Relaxed crystal structures

Ni4B3 (C2/c), relaxed in PBE:
{"group": "C2/c", "cell": {"a": 6.366, "b": 4.9, "c": 7.85, "beta": 101.93}, "sites": [["Ni", "8f", 0.0453, 0.2479, 0.4934], ["Ni", "8f", 0.2069, 0.5712, 0.2905], ["B", "8f", 0.234, 0.9224, 0.44], ["B", "4e", 0, 0.919, 0.25]]}

NiB (Pnma), relaxed in PBE:
{"group": "Pnma", "cell": {"a": 5.508, "b": 2.976, "c": 3.962}, "sites": [["Ni", "4c", 0.1792, 0.25, 0.1167], ["B", "4c", 0.0333, 0.25, 0.6142]]}

NiB (P213), relaxed in PBE:
{"group": "P2_13", "cell": {"a": 4.024}, "sites": [["Ni", "4a", 0.1358, 0.1358, 0.1358], ["B", "4a", 0.8414, 0.8414, 0.8414]]}

Ni7B8 (Immm), relaxed in PBE:
{"group": "Immm", "cell": {"a": 2.962, "b": 27.246, "c": 2.986}, "sites": [["Ni", "2a", 0, 0, 0], ["Ni", "4h", 0, 0.087, 0.5], ["Ni", "4h", 0, 0.3568, 0.5], ["Ni", "4g", 0, 0.2778, 0], ["B", "4g", 0, 0.4689, 0], ["B", "4h", 0, 0.4341, 0.5], ["B", "4h", 0, 0.1646, 0.5], ["B", "4g", 0, 0.2007, 0]]}

Ni7B3 (P63mc), relaxed in PBE:
{"group": "P6_3mc", "cell": {"a": 6.981, "c": 4.374}, "sites": [["Ni", "2b", "1/3", "2/3", 0.07], ["Ni", "6c", 0.1236, 0.8764, 0.2646], ["Ni", "6c", 0.5439, 0.4561, 0.0741], ["B", "6c", 0.8111, 0.1889, 0.345]]}

NiB (Pnma), relaxed in PBE:
{"group": "Pnma", "cell": {"a": 10.987, "b": 2.979, "c": 3.961}, "sites": [["Ni", "4c", 0.9632, 0.25, 0.7471], ["Ni", "4c", 0.2142, 0.25, 0.4786], ["B", "4c", 0.8915, 0.25, 0.2535], ["B", "4c", 0.1413, 0.25, 0.9766]]}

NiB (P63/mmc), relaxed in PBE:
{"group": "P6_3/mmc", "cell": {"a": 3.396, "c": 3.439}, "sites": [["Ni", "2c", "1/3", "2/3", 0.25], ["B", "2a", 0, 0, 0]]}
